Relaxed surfaces of KTlRe2O8 (P21)

Miller indices refer to the conventional cell with roughly a = 7.7 Å, b = 8.0 Å, c = 7.3 Å, beta = 103.4°. A slab's termination, or an adsorbate's site, needn't be the most stable one. Unless it was free, the lattice is the bulk crystal's, which may come from another functional.

A (001) slab (4 K, 32 O, 8 Re and 4 Tl atoms), relaxed in r2SCAN:
48
Lattice="7.5701 0 0 0 7.9378 0 0 0 31.0726" pbc="T T F"
O 5.04 5.071 7.916
O 0.179 5.585 8.533
Tl 2.727 6.585 9.031
Re 6.182 5.266 9.187
O 2.782 4.132 9.949
O 3.652 1.428 10.075
O 6.21 3.849 10.196
O 5.648 6.604 10.158
Re 2.887 2.718 10.936
K 6.374 1.194 10.98
O 0.828 7.199 11.241
O 1.307 2.234 11.427
O 3.306 6.295 12.132
O 3.806 3.052 12.372
Re 1.702 6.668 12.639
K 5.666 5.118 12.846
O 0.932 5.256 13.286
O 5.873 7.841 13.542
O 6.484 2.629 13.767
O 1.723 7.906 13.851
Tl 1.877 2.83 14.542
Re 5.912 1.246 14.634
O 3.653 4.901 15.114
O 4.345 1.547 15.292
O 6.295 5.516 15.78
O 6.987 0.932 15.958
Re 4.728 5.215 16.438
Tl 1.192 6.799 16.531
O 1.346 3.937 17.222
O 4.155 6.598 17.305
O 4.766 3.872 17.531
O 2.137 1.287 17.786
K 4.974 1.149 18.227
Re 1.367 2.699 18.434
O 6.834 7.021 18.701
O 7.334 2.326 18.94
O 1.763 6.203 19.645
O 2.242 3.23 19.831
K 4.266 5.163 20.092
Re 0.182 6.687 20.136
O 4.991 2.635 20.915
O 4.43 7.818 20.877
O 6.987 5.397 20.997
O 0.288 0.164 21.123
Re 4.457 1.297 21.885
Tl 0.342 2.616 22.042
O 2.891 1.616 22.539
O 5.599 1.102 23.156

A (110) slab (4 K, 32 O, 8 Re and 4 Tl atoms), relaxed in r2SCAN with the first 20 atoms held:
48
Lattice="7.5474 0 0 -1.5048 10.8651 0 0 0 27.4156" pbc="T T F"
Tl 2.508 8.335 11.538
O 2.286 5.548 11.616
O 2.252 0.293 11.805
O 5.337 9.556 12.003
O 0.284 3.64 12.108
O 4.398 2.109 12.285
O -0.214 7.571 12.355
Re 3.318 0.959 13
K 7.132 1.182 13.105
O 5.243 5.243 13.2
O 2.749 10.538 13.676
O 3.502 7.328 14.031
O 2.34 1.698 14.215
Tl 0.525 5.624 14.451
Re 4.372 5.913 14.528
O 3.247 4.758 15.158
O -1.365 10.258 15.192
O 7.079 3.069 15.287
O 0.693 8.304 15.471
O 5.529 6.366 15.735
O 6.658 0.325 7.77
O 4.954 2.329 8.795
Tl 1.957 0.588 9.091
Re 5.839 0.894 9.165
O 3.216 10.558 9.749
O 0.102 5.213 9.813
O -0.4 8.958 9.919
O 2.156 3.253 10.006
O 7.058 1.261 10.353
K 4.946 4.386 10.624
O 5.074 7.141 10.657
Re 1.201 4.412 10.867
Re 6.231 8.299 11.229
K 3.445 9.398 16.004
O 5.169 1.26 16.319
Re -0.27 9.484 16.292
Re 6.332 2.481 16.736
Tl 2.589 2.525 16.912
O 0.837 10.636 16.957
O 0.99 5.146 17.188
O 5.489 3.756 17.541
O -1.207 8.738 17.537
O 2.832 7.304 17.619
O 0.003 1.821 17.761
Re 1.875 6.064 18.372
K 5.622 6.284 18.472
O 2.966 5.021 19.203
O 0.728 6.742 19.463

A (100) slab (4 K, 32 O, 8 Re and 4 Tl atoms), relaxed in r2SCAN with the first 21 atoms held:
48
Lattice="7.5474 0 0 0 7.9378 0 0 0 29.9965" pbc="T T F"
O 4.254 1.286 12.291
Re 3.318 2.687 12.675
K 7.132 2.779 12.904
O 4.398 4.015 12.938
O 0.139 0.046 13.207
K 4.953 6.747 13.241
Re 1.22 6.656 13.47
O 0.284 5.255 13.854
O 2.34 2.398 14.068
O 2.286 6.985 14.797
O 5.051 0.801 15.199
O 5.243 5.68 15.746
O 7.079 2.668 15.787
Re 6.209 1.295 16.39
Tl 2.508 1.136 16.644
O 7.333 0.02 16.719
O 3.247 3.989 16.845
Tl 0.525 5.105 16.92
Re 4.372 5.264 17.174
O 5.337 1.711 17.818
O 3.502 6.637 17.777
O 6.61 0.828 7.842
O 6.734 5.587 8.349
O 1.028 2.747 8.521
Re 0.208 1.314 9.033
O 1.384 0.064 9.311
Tl 4.165 1.104 9.324
O 4.777 3.876 9.469
Tl 1.957 5.162 9.511
Re 5.858 5.2 9.767
O 4.919 6.574 10.281
O 6.841 1.625 10.474
O 7.018 4.805 10.997
O 2.254 3.028 11.352
O 2.198 6.364 12.077
O 5.551 4.766 18.34
O 0.921 2.828 18.669
O 0.619 6.067 19.564
Re 1.828 2.786 20.149
O 3.07 4.001 20.15
O 2.596 1.244 20.309
K 5.727 2.906 20.283
O 6.521 0.271 20.49
K 3.328 6.63 20.652
Re 7.229 6.681 20.892
O 5.946 5.583 21.299
O 0.734 3.055 21.445
O 0.772 6.87 22.207
